Relaxed structures: amorphous SiO2/HfO2 with an oxide layer of 50% Te and 50% V

Each slab has the added oxide between SiO2 below and HfO2 above. Learned potentials melted, quenched and relaxed it. DFT then relaxed only its middle, for up to 12 steps.

A slab (Hf24O114Si24Te4V4), relaxed in r2SCAN:
170
Lattice="10.5 0 0 0 10.5 0 0 0 30" pbc="T T F"
O 10.183 8.895 5.143
O 0.717 1.18 5.366
O 9.416 6.224 5.414
O 10.373 3.712 5.492
O 7.665 4.291 5.763
Si 0.645 10.102 5.838
O 4.187 0.811 5.861
O 5.076 3.48 5.906
Si 9.2 7.764 5.909
O 2.51 2.918 6.042
O 7.568 8.087 5.962
O 2.205 9.547 5.994
Si 9.216 4.729 6.067
Si 0.905 2.618 6.168
O 4.89 8.663 6.316
Si 3.995 2.358 6.434
Si 6.223 4.49 6.511
O 5.842 6.102 6.473
Si 3.746 9.859 6.534
Si 6.169 7.696 6.771
O 10.27 10.38 7.171
O 9.73 7.758 7.443
O 9.373 4.705 7.698
O 0.59 2.769 7.788
O 6.368 3.982 8.039
O 4.166 2.169 8.055
Si 9.988 9.17 8.185
O 3.679 10.112 8.154
O 6.127 0.39 8.336
O 6.428 7.874 8.395
Si 10.389 3.931 8.71
Si 4.596 0.791 8.817
O 0.977 9.071 8.805
O 8.571 9.499 8.862
O 0.996 4.876 9.362
Si 7.277 10.281 9.455
Si 6.239 4.548 9.596
O 9.532 3.073 9.786
O 4.68 4.507 10.004
O 6.878 6.036 9.969
Si 6.306 7.58 9.964
O 7.868 1.039 10.298
Si 1.285 8.657 10.336
O 4.436 0.902 10.395
O 7.047 3.517 10.549
O 6.778 9.077 10.481
O 0.848 7.165 10.637
Si 8.307 2.551 10.704
O 2.834 8.899 10.685
Si 1.12 5.58 10.816
O 4.949 7.395 10.852
O 0.409 9.68 11.287
O 2.597 5.358 11.407
Si 3.918 4.352 11.46
O 3.29 2.835 11.553
O 10.379 5.017 11.665
Te 0.751 0.973 11.787
Si 3.967 1.33 11.918
O 8.917 2.509 12.215
Te 3.917 8.325 12.155
O 4.66 9.947 12.437
O 2.472 0.648 12.472
O 4.902 4.794 12.623
O 5.062 1.814 12.974
Si 9.991 5.192 13.236
O 10.227 0.698 13.335
O 8.486 4.893 13.615
O 0.001 6.683 13.605
Si 8.915 1.746 13.684
O 7.415 1.185 13.835
O 0.559 4.104 13.876
Te 6.456 5.279 14.092
Si 5.986 1.897 14.301
O 6.432 3.465 14.544
O 8.954 8.456 14.817
Si 10.259 7.469 15.005
O 1.002 8.553 15.037
O 9.452 2.381 15.069
O 4.737 5.575 15.184
Te 0.985 3.201 15.47
O 6.281 8.301 15.494
O 5.229 1.334 15.577
O 2.225 4.698 15.866
V 7.736 9.011 15.934
O 7.195 5.743 15.961
O 7.79 0.148 16.13
O 2.725 0.263 16.11
O 9.96 6.427 16.185
V 1.337 9.784 16.285
V 3.835 4.943 16.534
O 0.052 0.329 16.58
O 4.474 3.47 16.932
O 0.083 3.803 16.98
Hf 6.116 6.951 17.227
Hf 4.029 1.404 17.263
Hf 8.897 1.608 17.323
O 7.998 3.327 17.276
Hf 8.787 5.109 17.331
O 7.888 8.245 17.543
O 1.526 8.73 17.574
O 4.342 6.156 17.683
O 5.003 8.703 17.687
O 5.392 0.753 18.524
O 2.646 2.387 18.468
O 7.027 5.672 18.592
O 7.936 0.568 18.675
O 10.121 2.19 18.86
O 2.508 5.077 18.948
O 3.167 10.474 18.944
O 9.911 5.265 19.025
Hf 1.045 3.794 19.166
V 4.778 9.403 19.185
O 10.263 9.903 19.275
Hf 8.415 9.093 19.466
Hf 1.651 9.115 19.551
O 6.372 9.129 19.828
O 3.7 8.126 19.853
O 7.549 2.804 20.236
O 9.184 7.468 20.201
Hf 6.499 1.149 20.299
Hf 6.553 4.492 20.308
Hf 3.238 1.602 20.439
O 4.969 2.685 20.4
Hf 2.97 6.286 20.422
Hf 10.201 1.09 20.505
O 1.327 7.476 20.452
Si 9.83 6.011 20.63
O 1.345 2.532 20.716
O 0.814 5.138 20.946
O 4.766 5.328 20.904
O 1.423 0.044 20.985
O 8.35 0.036 21.005
O 4.674 0.111 20.958
O 8.391 5.19 21.021
O 3.001 1.201 22.604
O 6.5 1.198 22.605
O 10.006 1.203 22.606
O 6.503 6.447 22.601
O 2.999 6.451 22.603
O 10.011 6.453 22.604
O 2.997 3.923 22.801
O 6.499 3.921 22.798
O 10.001 3.924 22.798
O 3.002 9.174 22.804
O 6.5 9.171 22.798
O 10.003 9.174 22.803
Hf 1.249 5.04 23.087
Hf 4.748 5.035 23.083
Hf 8.249 5.036 23.085
Hf 1.252 10.289 23.091
Hf 4.75 10.287 23.089
Hf 8.25 10.285 23.09
Hf 6.497 2.449 24.189
Hf 2.997 2.45 24.19
Hf 10 2.453 24.19
Hf 3.001 7.699 24.19
Hf 6.5 7.697 24.188
Hf 10.003 7.702 24.192
O 1.25 1.159 24.563
O 4.748 1.154 24.563
O 8.246 1.154 24.561
O 1.246 3.601 24.616
O 4.749 3.595 24.611
O 8.248 3.596 24.612
O 1.25 6.407 24.563
O 4.752 6.402 24.556
O 8.251 6.404 24.556
O 1.252 8.849 24.62
O 4.752 8.844 24.615
O 8.249 8.846 24.615

A slab (Hf24O114Si24Te4V4), relaxed in r2SCAN:
170
Lattice="10.5 0 0 0 10.5 0 0 0 30" pbc="T T F"
O 1.71 0.561 5.159
O 2.025 3.406 5.286
O 2.77 6.049 5.548
O 9.518 6.581 5.538
O 8.828 3.955 5.597
O 10.242 9.147 5.632
O 4.935 7.755 5.661
O 2.35 8.626 5.666
Si 1.447 2 5.879
O 10.325 1.927 6.002
Si 1.227 9.735 6.002
O 7.623 1.511 6.107
Si 3.375 7.465 6.117
O 7.717 8.217 6.213
Si 2.111 4.739 6.262
Si 9.323 7.994 6.321
Si 8.882 2.516 6.374
Si 9.522 5.212 6.381
Si 6.15 8.318 6.633
O 5.924 9.937 6.725
O 0.576 4.932 6.761
Si 6.875 0.625 7.273
O 2.175 1.933 7.337
O 3.033 4.495 7.558
O 1.116 10.161 7.591
O 8.635 5.38 7.748
O 3.365 7.484 7.742
O 9.944 7.774 7.827
O 8.842 2.826 7.972
O 5.944 7.46 8.013
O 8.086 10.448 8.118
O 5.98 1.523 8.265
Si 1.67 0.915 8.489
Si 8.258 4.146 8.724
Si 4.543 7.228 8.831
O 6.67 3.954 8.947
Si 3.371 4.434 9.116
O 2.893 0.154 9.277
Si 0.008 8.138 9.321
Si 5.775 2.672 9.365
O 4.25 3.118 9.37
O 4.259 5.761 9.486
O 0.878 1.789 9.597
O 1.587 8.355 9.624
Si 8.326 10.145 9.712
O 9.791 9.5 9.812
O 4.212 8.385 9.937
O 2.062 4.183 10.036
O 9.039 4.299 10.082
Si 2.837 9.258 10.129
O 10.095 6.923 10.312
O 7.188 9.156 10.345
O 8.36 1.006 10.583
Si 1.458 2.825 10.74
O 6.104 2.195 10.874
O 6.308 6.843 11.433
O 2.592 2.112 11.628
Si 9.342 4.007 11.625
Si 7.448 1.76 11.692
O 0.279 3.294 11.725
Si 7.069 8.271 11.726
O 2.69 9.719 11.696
Si 9.755 6.898 11.893
O 8.203 3.069 12.232
O 8.579 7.954 12.179
O 9.273 5.421 12.367
Te 3.613 0.739 12.511
Te 5.321 5.641 12.59
O 0.538 7.171 12.838
O 6.275 9.032 12.891
O 7.1 0.935 12.979
O 4.317 6.956 13.453
O 6.63 5.15 13.795
Si 6.676 10.217 13.978
O 2.819 0.869 14.126
O 4.798 2.932 14.508
O 5.263 0.22 14.613
Te 0.301 6.738 14.732
O 9.468 7.985 14.896
O 7.884 9.837 14.914
O 1.756 7.81 15.083
Hf 3.619 6.944 15.392
O 2.458 5.187 15.456
V 4.451 1.625 15.56
Hf 6.236 4.236 15.719
O 4.981 5.688 15.806
V 8.08 8.339 16.158
O 2.959 2.376 16.28
O 5.931 2.238 16.413
O 6.29 8.666 16.364
O 7.933 6.611 16.611
O 8.03 3.908 16.697
V 2.357 4.018 16.724
O 3.878 8.157 16.93
O 4.432 0.214 17.13
Si 5.085 9.206 17.28
O 8.938 8.931 17.36
O 0.852 4.384 17.468
O 5.961 4.585 17.804
O 0.975 7.333 17.834
Hf 7.336 2.332 17.947
O 3.393 4.482 17.905
Te 1.109 9.15 18.069
Hf 7.826 5.428 18.276
O 8.341 0.766 18.41
O 0.061 1.779 18.876
O 5.554 9.232 18.85
O 5.813 1.681 19.084
Hf 1.042 5.616 19.189
O 6.435 6.677 19.179
O 2.718 1.6 19.293
Hf 4.741 5.482 19.25
O 9.542 6.143 19.302
O 2.584 9.289 19.294
O 7.718 3.612 19.446
O 2.899 6.433 19.411
Hf 4.319 0.364 19.598
O 10.468 9.233 19.613
V 1.26 2.184 19.955
Hf 9.226 0.475 20.106
O 1.236 3.916 20.208
O 5.011 4.17 20.556
O 8.118 9.197 20.571
Hf 6.282 8.143 20.701
Hf 6.236 2.672 20.845
Hf 9.502 7.652 20.776
Hf 2.983 7.904 20.833
O 0.976 6.929 21.041
O 4.478 9.287 21.017
O 4.649 6.775 21.138
O 0.661 1.119 21.185
O 7.914 1.418 21.228
O 4.704 1.385 21.265
O 7.841 6.755 21.308
O 2.719 2.646 22.9
O 9.713 2.65 22.894
O 6.22 2.653 22.905
O 2.728 7.894 22.895
O 6.235 7.901 22.899
O 9.718 7.896 22.89
O 2.726 0.119 23.087
O 6.224 0.123 23.095
O 9.721 0.122 23.084
O 2.724 5.367 23.096
O 6.223 5.373 23.102
O 9.723 5.367 23.092
Hf 0.972 1.234 23.373
Hf 4.475 1.237 23.386
Hf 7.972 1.241 23.38
Hf 0.973 6.48 23.377
Hf 4.475 6.485 23.385
Hf 7.977 6.488 23.381
Hf 2.72 3.896 24.488
Hf 6.221 3.903 24.492
Hf 9.72 3.897 24.484
Hf 2.726 9.148 24.478
Hf 9.724 9.149 24.474
Hf 6.229 9.15 24.484
O 0.965 2.6 24.849
O 0.974 7.852 24.844
O 4.467 2.603 24.862
O 7.973 2.607 24.858
O 0.971 5.043 24.912
O 4.468 5.046 24.916
O 7.974 5.051 24.913
O 4.479 7.853 24.854
O 7.984 7.857 24.856
O 0.975 10.294 24.899
O 4.474 10.294 24.908
O 7.977 10.3 24.906

A slab (Hf24O114Si24Te4V4), relaxed in r2SCAN:
170
Lattice="10.5 0 0 0 10.5 0 0 0 30" pbc="T T F"
O 8.546 9.016 5.129
O 9.991 1.163 5.326
O 8.214 6.169 5.359
O 1.482 3.083 5.754
O 9.409 3.753 5.772
Si 7.879 7.685 5.893
Si 9.007 10.452 5.881
O 6.736 4.058 5.955
O 2.165 5.665 6.038
O 6.249 7.796 6.048
O 7.59 0.715 6.097
Si 10.462 2.546 6.115
Si 8.198 4.75 6.202
O 3.49 7.952 6.341
O 4.088 3.887 6.375
Si 2.477 4.132 6.522
O 5.176 10.099 6.564
Si 4.969 8.501 6.786
Si 2.273 7.023 6.936
Si 5.566 3.624 7.003
O 0.841 7.789 6.985
Si 6.334 0.602 7.116
O 9.816 9.944 7.206
O 5.664 2.043 7.316
O 8.616 7.689 7.33
O 10.492 2.224 7.698
Si 10.016 8.405 7.707
O 8.33 4.993 7.818
O 2.137 4.033 8.107
O 5.89 4.426 8.402
O 4.992 8.235 8.375
O 6.987 0.029 8.481
O 2.608 6.528 8.461
Si 7.31 4.896 9.082
Si 0.214 1.71 9.208
Si 3.644 7.639 9.239
O 10.181 8.115 9.257
O 1.252 0.482 9.496
O 9.233 1.231 9.629
Si 1.907 4.131 9.724
O 2.655 8.842 9.715
Si 7.868 0.391 9.793
O 0.813 2.956 10.038
O 7.245 6.192 10.011
O 7.726 3.678 10.076
O 1.251 5.48 10.425
O 4.264 6.872 10.479
O 8.261 9.494 10.468
O 3.29 3.888 10.578
Si 1.721 9.861 10.581
Si 9.567 8.589 10.661
O 6.967 1.232 10.817
Si 7.157 2.769 11.287
O 0.357 9.298 11.31
O 8.948 7.374 11.541
Si 7.531 6.556 11.569
O 5.716 3.155 11.879
O 2.581 10.363 11.853
Si 0.941 5.476 12.036
Si 4.708 7.003 12.032
O 6.28 7.416 12.088
Si 3.553 4.196 12.176
O 10.097 4.614 12.18
O 8.229 2.802 12.535
O 7.715 5.343 12.629
O 4.51 5.479 12.558
O 3.854 8.206 12.669
O 2.116 4.68 12.763
O 0.807 6.91 12.824
O 3.661 2.84 13.118
Si 8.832 4.213 13.065
Si 3.378 9.689 13.105
O 4.642 0.217 13.351
Te 5.258 2 13.632
Te 9.819 7.248 14.083
O 9.977 9.179 14.277
O 2.516 9.555 14.472
O 9.255 4.227 14.616
O 5.551 8.036 14.864
O 4.49 2.405 15.44
O 7.554 9.999 15.5
O 0.22 6.818 15.616
O 8.053 7.275 15.755
Te 9.401 10.211 15.847
V 6.711 8.381 15.895
V 2.581 9.832 16.253
V 9.546 4.038 16.444
O 4.285 10.331 16.537
O 1.724 0.671 16.614
O 9.34 2.498 16.849
O 8.35 5.046 17.098
O 9.613 8.912 17.128
Te 4.505 1.637 17.153
O 0.359 4.891 17.322
Hf 9.486 6.794 17.334
O 2.051 8.63 17.307
O 6.323 1.673 17.459
O 6.15 8.319 17.5
O 0.251 6.889 18.985
O 8.265 7.24 18.988
O 2.606 3.248 19.186
O 0.257 10.311 19.229
O 0.137 3.163 19.282
O 5.347 3.496 19.302
Hf 1.306 4.964 19.342
O 2.731 6.668 19.26
O 5.471 10.349 19.256
O 2.743 10.367 19.308
O 7.949 10.351 19.276
O 5.821 6.251 19.357
Hf 1.52 8.594 19.411
Hf 6.716 8.658 19.403
O 7.727 3.418 19.479
Hf 1.32 1.511 19.627
Hf 6.662 1.542 19.564
V 6.375 4.797 20.011
Hf 9.309 6.916 20.711
O 5.176 8.396 20.747
Hf 4.101 10.245 20.747
Hf 3.884 3.241 20.772
Hf 9.272 3.288 20.764
O 10.359 5.117 20.796
Hf 4.023 6.709 20.752
Hf 9.335 10.272 20.756
O 0.005 8.517 20.932
O 5.149 1.583 20.963
O 10.423 1.509 21.1
O 2.697 8.488 21.15
O 7.926 1.524 21.223
O 2.615 1.568 21.229
O 2.61 4.971 21.169
O 7.791 5.176 21.17
O 7.911 8.529 21.21
O 5.184 4.908 21.312
O 3.777 3.278 22.875
O 9.027 3.279 22.882
O 3.779 6.777 22.874
O 9.029 6.775 22.881
O 3.778 10.274 22.873
O 9.03 10.277 22.882
O 1.249 3.281 23.07
O 6.501 3.283 23.073
O 1.251 6.78 23.072
O 6.503 6.783 23.075
O 1.25 10.281 23.073
O 6.502 10.284 23.073
Hf 2.364 1.532 23.358
Hf 7.616 1.532 23.365
Hf 2.365 5.031 23.358
Hf 7.617 5.032 23.367
Hf 2.366 8.531 23.359
Hf 7.618 8.532 23.366
Hf 5.03 3.281 24.459
Hf 10.282 3.28 24.464
Hf 5.03 6.781 24.46
Hf 10.282 6.78 24.464
Hf 5.029 10.28 24.459
Hf 10.282 10.281 24.465
O 3.735 1.529 24.829
O 8.986 1.532 24.838
O 3.737 5.032 24.83
O 8.987 5.033 24.84
O 3.736 8.529 24.831
O 8.988 8.528 24.839
O 0.928 1.532 24.886
O 6.176 1.531 24.887
O 0.929 5.03 24.885
O 6.176 5.031 24.887
O 0.928 8.532 24.885
O 6.176 8.533 24.886

A slab (Hf24O114Si24Te4V4), relaxed in r2SCAN:
170
Lattice="10.5 0 0 0 10.5 0 0 0 30" pbc="T T F"
O 1.194 2.421 5.13
O 9.444 0.815 5.489
O 1.853 4.984 5.512
O 3.773 2.955 5.555
O 1.628 7.661 5.607
Si 2.246 3.444 5.847
O 3.962 6.274 5.834
O 5.391 8.342 5.763
O 7.312 9.922 5.788
O 5.031 0.62 5.904
O 1.341 10.381 5.908
Si 0.433 1.247 5.951
O 9.752 8.802 6.078
Si 2.404 6.354 6.202
O 6.418 5.698 6.335
Si 0.856 8.887 6.346
Si 8.786 10.09 6.341
Si 5.823 9.786 6.377
Si 4.861 2.137 6.462
O 6.269 3.005 6.474
Si 5.295 6.881 6.477
Si 6.443 4.4 7.327
O 2.088 3.343 7.446
O 0.125 1.775 7.455
O 2.34 6.485 7.831
O 1.108 8.76 7.943
O 4.353 1.982 8.013
O 5.719 9.681 8.006
O 8.699 10.322 7.956
O 5.27 7.155 8.079
O 5.158 4.375 8.322
Si 0.986 2.712 8.435
O 7.704 4.504 8.358
Si 1.553 7.498 8.845
Si 5.941 8.342 8.935
O 0.121 3.906 9.082
Si 4.589 3.108 9.185
O 7.509 8.285 9.292
Si 8.309 9.726 9.389
O 0.4 6.591 9.502
O 1.455 1.737 9.626
Si 7.934 4.316 9.977
O 2.459 8.073 10.049
O 7.326 0.28 10.103
O 3.413 3.751 10.092
Si 0.201 5.121 10.136
O 5.547 2.329 10.236
O 4.991 8.764 10.166
O 9.652 9.454 10.234
O 8.055 2.76 10.439
O 9.179 5.108 10.635
O 3.084 0.084 10.721
Si 6.902 1.668 10.804
O 6.694 4.995 10.774
Si 3.531 9.029 10.791
Si 1.882 1.114 11.051
O 1.305 4.769 11.259
Si 2.668 3.908 11.543
O 0.698 0.309 11.825
Si 10.022 9.701 11.788
O 5.582 6.982 11.916
O 2.313 2.372 11.995
Si 6.689 5.843 12.141
O 6.723 1.317 12.385
O 8.062 6.678 12.434
O 3.677 8.681 12.372
O 10.472 8.284 12.481
O 8.689 10.161 12.553
O 3.469 4.69 12.704
Si 5.068 8.103 12.98
O 6.16 9.298 13.117
Si 7.248 0.013 13.233
O 6.312 4.956 13.439
V 9.35 7.268 13.428
O 10.085 5.944 14.069
Hf 4.547 5.21 14.286
O 4.782 7.242 14.318
O 8.656 8.182 14.668
O 7.516 0.265 14.793
O 4.107 3.228 15.009
Te 0.016 4.209 15.54
O 8.638 4.082 15.999
O 3.351 5.805 16.038
Hf 8.479 9.682 16.186
O 2.198 1.802 16.332
O 5.738 5.084 16.289
V 3.701 2.491 16.436
O 10.229 10.478 16.366
Te 7.395 6.088 16.47
O 0.489 5.62 16.567
O 4.801 1.165 16.87
O 0.063 2.895 17.068
Te 4.364 9.812 17.244
O 9.118 7.864 17.276
V 4.18 5.437 17.428
O 6.404 7.307 17.579
O 7.301 10.255 17.616
Hf 0.815 0.927 17.731
O 3.637 3.757 17.672
Te 0.451 7.693 17.715
O 2.59 10.097 17.692
Hf 8.75 3.266 18.031
O 7.921 5.299 18.114
O 3.587 6.472 18.594
O 9.481 1.399 18.703
O 7.01 2.427 18.9
O 0.303 9.271 18.892
O 0.27 6.374 18.992
O 5.039 9.703 18.988
O 5.5 5.069 19.213
O 1.431 1.933 19.487
Hf 7.177 6.991 19.539
Hf 7.21 0.185 19.603
O 4.488 2.264 19.734
V 5.754 3.373 19.755
O 9.414 3.802 19.772
O 8.065 8.776 19.905
Hf 10.115 2.013 20.654
O 8.394 6.074 20.669
Hf 10.233 5.55 20.763
Hf 4.151 6.036 20.753
Hf 9.932 9.23 20.819
O 8.659 0.557 20.912
Hf 2.787 2.356 20.937
O 3.382 4.259 20.935
O 3.172 7.691 20.931
Hf 4.247 9.402 20.937
O 5.824 7.289 21.003
O 5.992 0.059 21.194
O 3.191 0.428 21.216
O 0.605 0.31 21.323
O 6.277 3.682 21.275
O 0.333 7.456 21.324
O 0.807 3.704 21.352
O 4.696 2.123 22.926
O 9.946 2.124 22.925
O 4.695 5.626 22.925
O 9.945 5.626 22.924
O 4.695 9.124 22.924
O 9.945 9.127 22.923
O 1.974 2.117 23.121
O 7.224 2.119 23.122
O 1.974 5.616 23.12
O 7.224 5.617 23.123
O 1.974 9.117 23.12
O 7.223 9.117 23.12
Hf 0.86 0.367 23.41
Hf 6.11 0.367 23.408
Hf 0.861 3.867 23.409
Hf 6.111 3.869 23.41
Hf 0.861 7.368 23.407
Hf 6.111 7.367 23.409
Hf 3.446 2.116 24.511
Hf 8.697 2.118 24.51
Hf 3.446 5.617 24.51
Hf 8.697 5.617 24.509
Hf 3.447 9.116 24.509
Hf 8.697 9.117 24.509
O 2.302 0.366 24.935
O 4.742 0.369 24.881
O 7.552 0.367 24.933
O 9.992 0.372 24.883
O 2.301 3.866 24.935
O 4.742 3.872 24.882
O 7.551 3.867 24.937
O 9.992 3.873 24.879
O 2.301 7.366 24.933
O 4.742 7.372 24.882
O 7.552 7.367 24.934
O 9.992 7.372 24.88

A slab (Hf24O114Si24Te4V4), relaxed in r2SCAN:
170
Lattice="10.5 0 0 0 10.5 0 0 0 30" pbc="T T F"
O 4.05 3.231 5.265
O 6.595 4.036 5.338
O 1.349 4.02 5.518
O 7.47 6.649 5.528
O 6.12 1.372 5.675
O 3.249 5.728 5.748
O 5.039 7.69 5.683
Si 5.555 2.891 5.85
O 9.084 4.483 5.936
O 6.96 9.418 5.885
Si 2.902 4.169 5.998
Si 7.578 5.099 6.102
Si 6.583 7.89 6.165
O 8.576 0.774 6.356
Si 0.034 3.964 6.502
Si 3.808 7.034 6.512
Si 7.029 0.372 6.611
O 2.605 8.134 6.622
O 0.008 2.388 6.89
O 0.534 10.145 6.854
Si 9.966 0.881 7.167
O 5.448 2.96 7.456
Si 1.488 8.949 7.508
O 2.979 3.756 7.589
O 6.995 5.216 7.637
O 0.316 5.029 7.694
O 6.71 7.757 7.789
O 4.504 6.445 7.886
O 0.514 7.755 8.064
O 6.599 0.377 8.235
Si 4.164 3.02 8.413
Si 6.077 6.374 8.356
O 2.411 9.719 8.593
O 9.461 0.794 8.696
Si 0.559 6.25 8.704
O 3.743 1.508 8.822
Si 3.422 0.053 9.475
O 9.6 6.079 9.492
O 4.804 9.719 9.622
Si 6.19 0.039 9.717
O 9.655 3.336 9.673
O 4.599 3.731 9.767
O 1.679 6.106 9.882
Si 9.755 1.746 10.026
O 6.143 6.203 9.993
O 7.4 9.549 10.194
Si 9.438 4.761 10.44
O 6.026 1.383 10.613
O 0.738 1.594 10.656
O 2.896 0.186 10.991
O 7.95 4.618 10.988
O 0.429 9.542 10.971
O 8.712 1.318 11.211
Si 6.505 5.223 11.269
Te 4.667 2.507 11.456
Si 1.468 5.806 11.502
O 10.485 5.106 11.64
Te 7.701 8.35 11.582
V 1.241 0.187 11.698
O 5.634 4.062 11.965
O 2.485 4.703 12.076
O 5.933 8.616 12.181
O 1.629 7.183 12.375
O 6.651 6.181 12.597
Si 8.864 0.71 12.718
O 8.573 9.559 12.705
O 10.408 0.906 13.135
O 5.34 1.869 13.14
O 2.496 1.857 13.234
O 1.767 9.78 13.241
V 2.323 3.594 13.542
Si 2.142 8.23 13.524
O 3.766 8.122 13.63
Si 5.301 8.593 13.717
O 7.772 1.247 13.756
Si 6.211 1.076 14.223
O 5.684 10.034 14.24
O 0.908 3.342 14.415
O 3.519 4.005 14.542
Te 6.523 5.693 14.531
O 8.425 5.714 14.473
O 6.096 7.528 14.691
Hf 1.351 1.212 14.815
O 1.379 7.919 14.927
O 3 0.197 15.508
O 9.29 7.895 15.497
O 5.927 1.602 15.706
O 0.088 10.212 15.723
Si 0.213 8.592 15.849
Si 8.853 6.394 15.947
O 9.158 1.926 16.293
O 1.664 2.278 16.583
O 7.343 6.113 16.607
Te 4.305 0.846 16.774
O 7.977 9.968 16.759
O 2.28 5.191 16.887
O 10.012 5.832 16.86
V 9.25 0.541 17.081
O 5.189 9.679 17.087
O 0.599 8.29 17.408
V 2.036 3.629 17.555
Hf 1.058 6.294 18.085
O 0.098 0.382 18.355
O 3.454 3.329 18.401
Hf 6.701 9.69 18.493
O 3.053 0.342 18.571
O 8.176 0.909 18.719
O 5.695 1.063 18.695
O 0.861 4.205 18.718
O 7.948 7.884 18.678
O 8.329 4.131 18.778
Hf 7.065 5.947 18.776
O 2.498 7.674 18.822
Hf 1.597 9.532 18.931
O 5.784 4.368 19.115
O 5.419 6.955 19.075
Hf 6.875 2.629 19.297
O 10.463 6.264 19.794
O 5.311 9.42 20.03
Hf 4.228 0.72 20.246
Hf 9.739 4.114 20.194
Hf 4.012 7.713 20.195
Hf 9.567 0.709 20.25
Hf 4.086 3.97 20.285
Hf 9.169 7.831 20.3
O 0.128 9.309 20.311
O 0.102 2.374 20.367
O 5.445 2.439 20.703
O 3.227 5.83 20.685
O 7.994 6.046 20.657
O 2.823 9.501 20.709
O 8.088 9.57 20.701
O 2.933 2.381 20.768
O 8.165 2.464 20.782
O 4.062 0.697 22.376
O 9.311 0.697 22.369
O 4.06 4.193 22.377
O 9.309 4.194 22.371
O 4.057 7.691 22.37
O 9.307 7.693 22.365
O 1.532 0.696 22.57
O 6.779 0.692 22.566
O 1.53 4.194 22.57
O 6.779 4.191 22.569
O 1.526 7.694 22.559
O 6.777 7.693 22.559
Hf 7.893 5.943 22.848
Hf 7.893 9.443 22.846
Hf 2.646 2.446 22.86
Hf 7.895 2.443 22.854
Hf 2.643 5.946 22.854
Hf 2.643 9.443 22.852
Hf 0.057 0.693 23.957
Hf 5.308 0.69 23.961
Hf 0.054 4.194 23.959
Hf 5.307 4.192 23.962
Hf 0.054 7.693 23.951
Hf 5.306 7.691 23.954
O 4.009 2.446 24.34
O 9.258 2.446 24.331
O 4.008 5.946 24.331
O 9.256 5.949 24.327
O 4.009 9.442 24.326
O 9.258 9.444 24.322
O 1.2 2.444 24.384
O 6.452 2.44 24.38
O 1.199 5.946 24.378
O 6.451 5.944 24.376
O 1.201 9.441 24.376
O 6.453 9.439 24.376
